Relaxed surfaces of GaY3O6 (Ia-3)

Miller indices refer to the conventional cell with roughly a = 10.3 Å. A slab's termination, or an adsorbate's site, needn't be the most stable one. Unless it was free, the lattice is the bulk crystal's, which may come from another functional.

A (111) slab (16 Ga, 96 O and 48 Y atoms), relaxed in r2SCAN:
160
Lattice="14.5535 0 0 7.2767 12.6037 0 0 0 26.2453" pbc="T T F"
O 14.477 1.805 7.641
O 20.305 11.634 7.641
O 8.879 11.767 7.641
Ga 0 0 7.691
O 3.671 1.994 7.744
O 10.991 2.182 7.744
O 7.168 8.428 7.744
O 7.048 2.086 8.07
O 9.223 5.061 8.07
O 5.559 5.457 8.07
O 12.163 5.096 8.339
O 18.612 7.985 8.339
O 12.885 12.126 8.339
Y 11.156 0.092 8.446
Y 1.779 2.896 8.446
Y 9.083 2.897 8.366
Y 5.244 3.289 8.366
Y 7.503 6.417 8.366
Y 8.896 9.615 8.446
Y 3.432 0.028 8.791
Y 12.813 2.958 8.791
Y 5.585 9.618 8.791
Ga 7.131 0.374 8.908
Ga 10.664 5.989 8.908
Ga 4.035 6.241 8.908
Y 14.095 6.109 8.959
Y 16.769 9.152 8.959
Y 12.796 9.947 8.959
O 9.021 0.619 9.142
O 3.303 4.482 9.142
O 9.507 7.503 9.142
O 15.995 7.136 9.154
O 12.736 7.787 9.154
O 14.929 10.284 9.154
O 14.754 4.046 9.508
O 10.68 10.408 9.508
O 18.227 10.754 9.508
O 12.383 1.055 9.789
O 1.999 1.352 9.789
O 7.449 10.197 9.789
O 5.649 3.181 10.549
O 8.974 3.302 10.549
O 7.207 6.12 10.549
O 6.983 0.137 10.843
O 10.943 5.978 10.843
O 3.904 6.488 10.843
O 12.645 3.525 11.103
O 14.163 6.147 11.147
O 16.702 9.192 11.147
O 19.732 9.188 11.103
O 12.796 9.869 11.147
O 11.284 12.494 11.103
Y 8.887 1.213 11.416
Y 3.884 4.301 11.416
Y 16.29 6.985 11.372
Y 9.06 7.09 11.416
Y 12.458 7.607 11.372
Y 14.913 10.615 11.372
Ga 14.456 4.151 11.596
Ga 18.284 10.444 11.596
Ga 10.92 10.613 11.596
Ga 7.277 4.201 11.732
Y 2.104 0.929 11.874
Y 5.431 1.358 11.91
Y 12.698 1.357 11.874
Y 10.662 4.024 11.91
Y 5.737 7.222 11.91
Y 7.029 10.318 11.874
O 14.798 2.178 12.074
O 16.399 4.885 12.137
O 10.585 8.563 12.137
O 9.04 11.303 12.074
O 19.822 11.727 12.074
O 16.677 11.759 12.137
O 10.609 1.874 12.628
O 3.595 2.479 12.628
O 7.626 8.251 12.628
O 7.327 2.44 12.652
O 5.727 5.038 12.652
O 8.777 5.125 12.652
O 14.204 4.353 13.617
O 13.054 7.478 13.593
O 16.104 7.566 13.593
O 18.235 10.125 13.617
O 14.503 10.163 13.593
O 11.221 10.73 13.617
O 5.153 0.845 14.108
O 11.246 4.041 14.108
O 5.432 7.719 14.108
O 2.008 0.877 14.172
O 12.79 1.301 14.172
O 7.032 10.426 14.172
Y 16.093 5.382 14.336
Y 11.168 8.579 14.336
Y 16.399 11.246 14.336
Y 14.801 2.286 14.371
Y 9.133 11.246 14.371
Y 19.727 11.675 14.371
Ga 14.553 8.402 14.513
Ga 10.91 1.991 14.65
Ga 3.546 2.16 14.65
Ga 7.375 8.453 14.65
Y 12.77 5.514 14.829
Y 17.947 8.302 14.829
Y 12.944 11.391 14.829
Y 6.918 1.989 14.873
Y 9.372 4.997 14.873
Y 5.54 5.618 14.873
O 10.547 0.109 15.142
O 9.035 2.735 15.098
O 2.098 3.415 15.142
O 5.128 3.412 15.098
O 7.667 6.457 15.098
O 9.185 9.079 15.142
O 17.926 6.116 15.402
O 10.887 6.625 15.402
O 14.848 12.466 15.402
O 14.623 6.483 15.696
O 12.857 9.302 15.696
O 16.181 9.422 15.696
O 14.382 2.407 16.456
O 19.832 11.251 16.456
O 9.447 11.549 16.456
O 3.604 1.85 16.737
O 11.15 2.196 16.737
O 7.077 8.558 16.737
O 6.901 2.32 17.091
O 9.094 4.816 17.091
O 12.323 5.101 17.104
O 5.835 5.467 17.091
O 18.528 8.122 17.104
O 12.809 11.985 17.104
Y 9.034 2.657 17.287
Y 5.061 3.452 17.287
Ga 17.795 6.363 17.338
Y 7.735 6.495 17.287
Ga 11.166 6.615 17.338
Ga 14.699 12.23 17.338
Y 16.245 2.986 17.454
Y 9.017 9.646 17.454
Y 18.398 12.576 17.454
Y 12.935 2.989 17.799
Y 20.051 9.707 17.799
Y 10.675 12.511 17.799
O 8.945 0.478 17.906
O 3.218 4.618 17.906
Y 14.327 6.186 17.879
O 9.667 7.508 17.906
Y 16.586 9.314 17.879
Y 12.748 9.707 17.879
O 16.271 7.147 18.176
O 12.607 7.543 18.176
O 14.782 10.518 18.176
O 14.662 4.176 18.501
O 10.839 10.421 18.501
O 18.159 10.61 18.501
Ga 0 0 18.554
O 12.952 0.836 18.605
O 1.525 0.969 18.605
O 7.354 10.798 18.605
